Relaxed structures from a DFT study of the As vacancy at the As core of the 90° Shockley partial in GaAs (F-43m)

They can include metastable forms and reference structures, such as a clean host or a free molecule. Learned potentials proposed many of the starting structures, and made any amorphous part.

The defect in the dipole's cell (As287Ga288, charge -3), relaxed in r2SCAN:
575
Lattice="19.6274 -19.6999 0.0151 21.968 19.6999 -0.0305 0 0 16.0337" pbc="T T T"
As 20.429 -16.832 0.015
Ga 22.717 -15.999 0.014
As 15.66 -13.562 0.014
As 22.622 -13.54 0.009
Ga 17.979 -12.73 0.014
As 10.978 -10.285 0.021
As 17.962 -10.265 0.01
Ga 20.282 -9.442 0.006
As 20.323 -6.983 0.007
Ga 22.642 -6.152 0
Ga 29.501 -6.165 0.007
Ga 8.601 -6.127 0.017
Ga 15.699 -6.149 0.002
As 8.509 -3.666 0.018
As 15.83 -3.69 -0.002
As 22.763 -3.697 0.003
As 29.565 -3.73 0.001
Ga 3.816 -2.873 0.014
Ga 18.191 -2.873 0.003
As 18.531 -0.427 0.004
Ga 1.111 0.407 0.022
Ga 20.856 0.415 -0.009
As 28.136 2.826 -0.003
As 35.396 2.775 -0.003
As 21.143 2.865 0
As 14.36 3.006 -0.01
Ga 30.556 3.543 0.04
Ga 23.481 3.693 0
Ga 37.7 3.669 -0.011
Ga 16.644 3.756 -0.001
As 30.594 6.055 0.017
As 16.712 6.192 -0.004
As 23.588 6.152 -0.001
Ga 32.928 6.91 -0.002
Ga 19.009 6.994 -0.007
Ga 25.923 6.963 0.005
As 19.026 9.439 -0.01
As 25.953 9.427 -0.002
Ga 28.283 10.24 0.005
Ga 14.415 10.274 -0.017
Ga 21.325 10.262 -0.012
As 14.37 12.721 -0.016
As 21.284 12.715 -0.019
As 28.254 12.71 -0.009
Ga 23.587 13.537 -0.017
As 23.481 15.992 -0.026
Ga 31.862 -2.929 0.096
As 3.457 -0.42 0.08
Ga 7.915 0.399 0.059
Ga 13.89 0.623 0.273
As 32.384 -0.583 0.461
Ga 11.646 0.615 1.306
Ga 12.179 -6.06 1.945
As 12.242 -3.574 1.854
As 34.702 -0.534 1.941
As 10.97 2.939 1.895
Ga 8.704 7.026 1.943
As 16.962 -16.835 2.01
Ga 19.263 -16.002 2.016
As 19.162 -13.544 2.014
As 26.047 -13.501 1.988
Ga 14.456 -12.77 2.02
Ga 21.467 -12.721 2.011
As 14.462 -10.279 2.011
As 21.437 -10.264 2.008
As 28.31 -10.244 1.983
Ga 30.619 -9.478 1.99
Ga 9.821 -9.411 2.028
Ga 16.794 -9.445 2.017
Ga 23.739 -9.43 2.006
As 30.614 -7.057 1.99
As 16.838 -6.973 2.021
As 23.769 -6.98 2.005
As 9.832 -6.912 2.017
Ga 19.176 -6.157 2.013
Ga 26.076 -6.161 1.997
As 5.034 -3.68 2.026
As 19.304 -3.697 2.021
As 26.168 -3.712 1.994
Ga 21.646 -2.863 2.007
Ga 28.476 -2.907 1.997
Ga 35.129 -2.922 2.006
Ga 14.685 -2.812 1.982
As 28.729 -0.457 1.963
As 21.941 -0.413 2.013
Ga 17.503 0.41 2.037
Ga 24.289 0.42 1.978
Ga 39.263 0.405 1.96
As 4.239 2.871 2.002
As 17.717 2.869 2.004
As 24.626 2.867 2.008
Ga 34.139 3.514 2.012
Ga 20.025 3.694 2.008
Ga 27.007 3.66 2.015
Ga 6.491 3.758 1.962
Ga 13.212 3.832 1.966
As 34.096 6.036 2
As 27.087 6.132 2.011
As 20.132 6.15 1.999
As 13.268 6.252 1.993
Ga 29.446 6.911 2.031
Ga 15.571 7.011 1.99
Ga 22.445 6.978 2.004
As 15.571 9.449 1.983
As 22.478 9.438 1.996
As 29.468 9.408 2.011
Ga 17.868 10.254 1.989
Ga 24.795 10.262 2.001
As 17.826 12.696 1.976
As 24.767 12.724 1.992
Ga 20.112 13.528 1.98
Ga 27.088 13.555 2
As 20.006 15.977 1.963
Ga 22.283 16.811 1.971
As 21.964 19.267 1.979
Ga 32.897 -6.239 2.06
As 32.878 -3.824 2.122
Ga 7.351 -2.797 2.065
As 15.211 -0.399 2.063
Ga 4.656 0.421 2.067
As 31.699 2.709 2.093
As 7.041 -0.34 2.204
Ga 31.06 0.28 2.297
As 11.755 -0.361 3.635
Ga 11.193 -2.754 3.914
Ga 35.867 0.387 3.873
Ga 9.857 3.81 3.925
As 9.846 6.241 3.939
As 20.432 -16.83 4.021
Ga 22.722 -16 4.023
As 15.68 -13.55 4.02
As 22.616 -13.547 4.016
Ga 17.995 -12.724 4.018
Ga 24.907 -12.718 4.008
As 10.982 -10.281 4.029
As 17.972 -10.263 4.016
As 24.867 -10.272 4.007
Ga 27.162 -9.465 3.993
Ga 13.302 -9.403 4.007
Ga 20.289 -9.442 4.013
As 20.329 -6.985 4.013
As 27.163 -7.036 4
As 13.324 -6.909 3.985
Ga 29.474 -6.31 3.994
Ga 22.644 -6.152 4.009
Ga 15.679 -6.116 4.023
Ga 8.677 -6.015 4.029
As 29.468 -3.903 3.984
As 36.262 -3.767 3.996
As 22.765 -3.699 4.009
As 15.777 -3.647 4.034
As 8.704 -3.502 4.033
Ga 3.79 -2.883 4.016
Ga 18.161 -2.853 4.023
Ga 25.086 -2.875 4.001
As 3.453 -0.426 4.018
As 25.345 -0.424 4.006
As 38.214 -0.434 3.984
Ga 1.13 0.413 3.995
Ga 14.053 0.399 4.049
Ga 20.863 0.416 4.049
Ga 27.661 0.38 3.952
As 28.154 2.813 4.036
As 35.436 2.831 4.008
As 14.282 2.877 3.956
As 21.153 2.869 4.014
As 7.574 3.001 3.992
Ga 16.578 3.693 3.997
Ga 23.492 3.695 4.014
Ga 37.746 3.688 3.986
As 16.677 6.15 3.995
As 23.6 6.159 4.009
Ga 32.944 6.916 4.008
Ga 12.137 7.033 3.997
Ga 18.982 6.964 3.999
Ga 25.937 6.976 4.013
As 19.01 9.415 3.99
As 25.974 9.448 4.005
As 12.131 9.458 3.998
Ga 14.442 10.215 4.007
Ga 21.31 10.249 3.996
Ga 28.313 10.272 4.014
As 14.428 12.636 4.019
As 21.274 12.703 3.985
As 28.314 12.766 4.001
Ga 16.698 13.495 3.995
Ga 23.575 13.528 3.991
As 23.464 15.982 3.98
Ga 18.878 16.812 3.98
Ga 31.698 -3.036 4.13
As 18.513 -0.408 4.089
Ga 30.592 3.56 4.099
As 30.604 6.061 4.063
Ga 8.073 0.611 4.292
As 31.183 -0.647 4.661
Ga 10.311 0.604 5.33
As 28.906 -0.615 5.802
As 34.87 -0.476 5.9
As 10.94 2.93 5.907
As 16.965 -16.83 6.032
Ga 19.268 -16.002 6.031
As 19.163 -13.543 6.027
As 26.044 -13.501 6.026
Ga 14.503 -12.72 6.024
Ga 21.468 -12.723 6.024
As 21.434 -10.267 6.021
As 28.311 -10.251 5.998
As 14.484 -10.247 6.01
Ga 30.613 -9.462 6.02
Ga 9.821 -9.417 6.035
Ga 16.813 -9.432 6.019
Ga 23.736 -9.437 6.011
As 16.854 -6.97 6.013
As 23.763 -6.989 6.014
As 30.61 -7.038 6.022
As 9.83 -6.918 6.031
Ga 32.915 -6.284 6.036
Ga 19.189 -6.155 6.017
Ga 26.071 -6.189 6.009
Ga 12.175 -6.063 6.01
As 5.005 -3.705 6.014
As 19.318 -3.699 6.014
As 26.148 -3.747 6.011
As 12.229 -3.572 6.008
Ga 28.459 -3.014 5.986
Ga 21.658 -2.865 6.017
Ga 35.108 -2.938 5.978
Ga 7.309 -2.816 6.015
As 21.996 -0.419 6.038
Ga 24.33 0.424 6.04
Ga 39.336 0.42 5.973
As 4.23 2.875 6.018
As 17.689 2.87 6.011
As 24.633 2.873 6.024
Ga 13.23 3.725 5.97
Ga 20.011 3.686 6.01
Ga 27.005 3.672 6.021
Ga 34.256 3.66 6.038
Ga 6.494 3.758 6.021
As 20.121 6.147 6.006
As 27.087 6.139 6.025
As 34.155 6.13 6.017
As 13.255 6.176 5.988
Ga 8.708 7.013 5.962
Ga 15.555 6.97 6.005
Ga 22.436 6.973 6.007
As 15.576 9.408 6.012
As 22.47 9.432 6.002
As 29.467 9.407 6.028
Ga 17.874 10.223 5.997
Ga 24.787 10.252 6.005
As 17.85 12.663 5.986
As 24.755 12.712 5.996
Ga 20.128 13.523 5.994
Ga 27.072 13.539 5.994
As 20.035 15.976 5.985
Ga 22.31 16.818 5.993
As 22.042 19.281 5.999
As 32.894 -3.865 6.062
Ga 14.64 -2.783 6.061
As 6.754 -0.403 6.097
Ga 4.471 0.41 6.061
Ga 17.319 0.422 6.081
As 31.928 2.788 6.128
Ga 29.447 6.909 6.061
As 14.925 -0.33 6.203
Ga 32.614 0.405 6.327
As 10.202 -0.387 7.639
Ga 10.816 -2.778 7.915
Ga 35.95 0.372 7.889
Ga 9.871 3.781 7.928
As 20.434 -16.828 8.041
Ga 22.721 -15.997 8.035
As 15.677 -13.545 8.035
As 22.625 -13.538 8.029
Ga 17.995 -12.72 8.034
Ga 24.906 -12.671 8.019
As 10.981 -10.281 8.043
As 17.969 -10.256 8.029
As 24.883 -10.229 8.017
Ga 13.31 -9.435 8.02
Ga 20.289 -9.436 8.026
Ga 27.188 -9.419 8.002
As 13.354 -6.956 7.994
As 20.328 -6.977 8.026
As 27.213 -6.976 8.013
Ga 29.52 -6.166 8.022
Ga 8.6 -6.125 8.035
Ga 15.702 -6.147 8.021
Ga 22.649 -6.149 8.022
As 36.256 -3.8 7.965
As 8.507 -3.665 8.036
As 15.832 -3.688 8.016
As 22.773 -3.691 8.022
As 29.588 -3.721 8.029
Ga 3.821 -2.872 8.038
Ga 18.194 -2.869 8.023
Ga 25.1 -2.86 8.015
As 18.535 -0.424 8.024
As 25.545 -0.426 7.98
As 38.257 -0.44 7.977
Ga 20.864 0.415 8.019
Ga 27.978 0.383 7.975
As 28.209 2.828 8.008
As 35.442 2.807 8.041
As 7.629 2.883 8.002
As 21.142 2.868 8.017
As 14.357 3.006 8.008
Ga 23.479 3.697 8.019
Ga 37.746 3.691 8.019
Ga 16.639 3.758 8.017
As 9.84 6.216 7.963
As 16.708 6.193 8.015
As 23.584 6.156 8.015
Ga 32.938 6.916 8.03
Ga 12.137 7.002 7.991
Ga 19.005 6.993 8.012
Ga 25.919 6.964 8.023
As 12.131 9.434 8.001
As 19.025 9.438 8.01
As 25.951 9.429 8.013
Ga 14.435 10.218 8.018
Ga 28.28 10.246 8.02
Ga 21.324 10.262 8.008
As 14.415 12.649 8.037
As 21.288 12.714 8.004
As 28.251 12.715 8.007
Ga 16.701 13.467 7.983
Ga 23.59 13.538 8.005
As 23.487 15.992 8.002
Ga 18.869 16.796 7.983
Ga 31.935 -3.029 8.122
As 3.473 -0.418 8.115
Ga 1.136 0.414 8.071
Ga 7.911 0.399 8.078
As 30.623 6.01 8.064
Ga 30.651 3.471 8.163
Ga 13.884 0.623 8.29
As 32.473 -0.65 8.594
Ga 11.642 0.614 9.323
As 34.726 -0.634 9.735
As 12.242 -3.574 9.871
As 10.968 2.937 9.914
As 16.974 -16.83 10.046
Ga 19.275 -15.996 10.045
As 19.165 -13.541 10.038
As 26.049 -13.495 10.008
Ga 14.454 -12.779 10.041
Ga 21.47 -12.717 10.032
As 14.461 -10.286 10.031
As 21.441 -10.261 10.028
As 28.309 -10.236 10.005
Ga 30.613 -9.464 10.017
Ga 9.82 -9.409 10.047
Ga 16.793 -9.447 10.035
Ga 23.744 -9.426 10.026
As 16.84 -6.974 10.039
As 23.776 -6.978 10.025
As 30.605 -7.037 10.025
As 9.831 -6.91 10.034
Ga 19.178 -6.156 10.032
Ga 26.083 -6.159 10.017
Ga 12.179 -6.06 9.963
As 5.035 -3.678 10.049
As 19.311 -3.695 10.038
As 26.17 -3.716 10.017
Ga 35.125 -3.046 9.976
Ga 21.655 -2.859 10.028
Ga 28.469 -2.909 10.038
Ga 14.684 -2.812 9.999
As 21.989 -0.413 10.017
Ga 24.365 0.412 9.99
Ga 39.254 0.412 10.023
As 4.242 2.873 10.025
As 17.715 2.871 10.021
As 24.639 2.865 10.011
Ga 27.018 3.648 10.028
Ga 20.021 3.697 10.024
Ga 6.493 3.762 9.982
Ga 13.21 3.829 9.985
As 34.094 6.018 10.021
As 27.093 6.125 10.015
As 13.269 6.249 10.014
As 20.129 6.153 10.018
Ga 29.447 6.921 10.038
Ga 8.705 7.032 9.964
Ga 15.574 6.999 10.021
Ga 22.441 6.981 10.021
As 15.579 9.433 10.027
As 22.476 9.439 10.015
As 29.466 9.414 10.019
Ga 17.872 10.248 10.015
Ga 24.793 10.263 10.017
As 17.833 12.69 10.01
As 24.767 12.725 10.013
Ga 20.118 13.525 10.006
Ga 27.086 13.559 10.018
As 20.011 15.975 9.999
Ga 22.287 16.813 10.002
As 21.958 19.27 10.019
Ga 32.904 -6.293 10.084
Ga 7.352 -2.796 10.085
As 28.868 -0.494 10.064
As 15.208 -0.4 10.078
Ga 4.664 0.424 10.098
Ga 17.498 0.411 10.051
Ga 34.099 3.487 10.055
As 32.879 -3.879 10.16
As 7.046 -0.339 10.228
As 31.739 2.499 10.216
Ga 31.271 -0.184 10.678
As 11.755 -0.362 11.652
Ga 11.194 -2.753 11.932
Ga 9.858 3.812 11.943
As 20.441 -16.826 12.046
Ga 22.731 -15.99 12.045
As 15.661 -13.572 12.042
As 22.626 -13.535 12.036
Ga 17.981 -12.736 12.039
Ga 24.918 -12.696 12.027
As 10.981 -10.288 12.043
As 17.965 -10.272 12.034
As 24.889 -10.244 12.026
Ga 13.298 -9.408 12.026
Ga 20.285 -9.445 12.032
Ga 27.186 -9.412 12.014
As 20.331 -6.986 12.03
As 27.21 -6.968 12.02
As 13.323 -6.913 12.002
Ga 29.52 -6.165 12.025
Ga 15.677 -6.118 12.04
Ga 22.648 -6.148 12.028
Ga 8.678 -6.014 12.045
As 36.225 -3.76 12.033
As 22.776 -3.695 12.027
As 29.571 -3.725 12.028
As 15.777 -3.649 12.049
Ga 3.788 -2.882 12.039
Ga 18.161 -2.853 12.037
Ga 25.101 -2.863 12.032
Ga 31.75 -2.576 11.973
As 3.446 -0.425 12.043
As 25.411 -0.42 12.02
As 38.04 -0.445 11.957
Ga 35.603 0.332 11.988
Ga 1.121 0.414 12.03
Ga 20.869 0.414 12.044
As 28.147 2.824 12.044
As 35.399 2.798 12.027
As 14.284 2.875 11.973
As 21.155 2.867 12.022
As 7.577 3.003 12.01
Ga 16.58 3.689 12.018
Ga 23.494 3.691 12.02
Ga 37.722 3.663 12.013
As 16.68 6.146 12.023
As 9.848 6.245 11.958
As 23.6 6.156 12.018
Ga 32.934 6.907 12.024
Ga 12.137 7.037 12.015
Ga 18.983 6.965 12.021
Ga 25.937 6.973 12.018
As 19.011 9.418 12.017
As 25.975 9.446 12.015
As 12.128 9.463 12.017
Ga 14.437 10.224 12.039
Ga 21.312 10.25 12.018
Ga 28.31 10.28 12.022
As 21.273 12.704 12.012
As 28.313 12.77 12.014
Ga 16.683 13.504 12.016
Ga 23.575 13.528 12.012
As 23.462 15.982 12.007
Ga 18.839 16.813 11.994
As 8.706 -3.502 12.051
As 18.517 -0.409 12.094
Ga 14.053 0.398 12.065
Ga 27.763 0.37 12.07
Ga 30.569 3.571 12.092
As 30.595 6.068 12.051
As 14.415 12.648 12.064
Ga 8.079 0.613 12.312
Ga 10.316 0.606 13.349
As 10.944 2.932 13.924
As 16.948 -16.842 14.046
Ga 19.255 -16.009 14.046
As 19.156 -13.549 14.044
As 26.047 -13.494 14.043
Ga 14.462 -12.759 14.042
Ga 21.464 -12.722 14.04
As 14.467 -10.274 14.026
As 21.438 -10.263 14.036
As 28.313 -10.236 14.014
Ga 9.82 -9.417 14.047
Ga 16.798 -9.448 14.035
Ga 23.741 -9.422 14.026
Ga 30.611 -9.438 14.03
As 16.847 -6.982 14.029
As 23.779 -6.972 14.03
As 30.598 -7.009 14.035
As 9.831 -6.918 14.046
Ga 19.182 -6.162 14.032
Ga 12.175 -6.064 14.026
Ga 26.088 -6.141 14.025
Ga 32.856 -6.14 14.015
As 5.008 -3.708 14.032
As 19.313 -3.705 14.028
As 26.201 -3.698 14.031
As 32.786 -3.69 13.988
As 12.23 -3.572 14.024
Ga 21.653 -2.87 14.028
Ga 35.051 -2.879 14.008
Ga 7.311 -2.816 14.032
Ga 28.503 -2.832 14.024
As 34.524 -0.492 13.984
As 21.979 -0.423 14.036
As 29.011 -0.446 13.982
Ga 24.306 0.419 14.02
Ga 39.21 0.394 13.974
As 4.237 2.877 14.036
As 17.695 2.865 14.028
As 24.621 2.87 14.031
Ga 34.132 3.553 14.045
Ga 13.233 3.726 13.986
Ga 20.017 3.683 14.023
Ga 26.988 3.681 14.03
Ga 6.499 3.764 14.038
As 20.126 6.144 14.023
As 27.08 6.147 14.032
As 34.111 6.061 14.027
As 13.257 6.176 14.003
Ga 29.435 6.932 14.049
Ga 8.71 7.025 13.977
Ga 15.555 6.976 14.027
Ga 22.442 6.968 14.022
As 15.572 9.418 14.038
As 22.474 9.428 14.019
As 29.462 9.422 14.032
Ga 17.868 10.24 14.019
Ga 24.791 10.248 14.019
As 17.83 12.683 14.016
As 24.757 12.708 14.013
Ga 20.111 13.532 14.012
Ga 27.073 13.536 14.012
As 20.004 15.985 14.003
Ga 22.283 16.822 14.007
As 21.96 19.28 13.995
Ga 14.64 -2.784 14.076
As 6.758 -0.403 14.113
Ga 4.477 0.411 14.076
Ga 17.323 0.418 14.092
As 31.771 2.693 14.073
As 14.928 -0.332 14.217
Ga 31.754 0.132 14.23
As 10.206 -0.387 15.655
Ga 10.818 -2.778 15.931
Ga 27.788 0.375 15.915
Ga 9.874 3.784 15.942
Ga 24.902 -12.673 16.034
As 24.879 -10.231 16.032
Ga 13.306 -9.439 16.033
Ga 27.182 -9.418 16.019
As 13.352 -6.958 16.009
As 27.202 -6.978 16.028
As 36.195 -3.76 16.002
Ga 25.085 -2.859 16.02
As 25.414 -0.418 16.013
As 38.146 -0.442 15.992
Ga 35.771 0.302 15.955
As 7.633 2.884 16.017
As 9.843 6.22 15.975
Ga 12.139 7.007 16.001
As 12.131 9.439 16.003
Ga 16.665 13.509 16.005
Ga 18.821 16.809 15.999
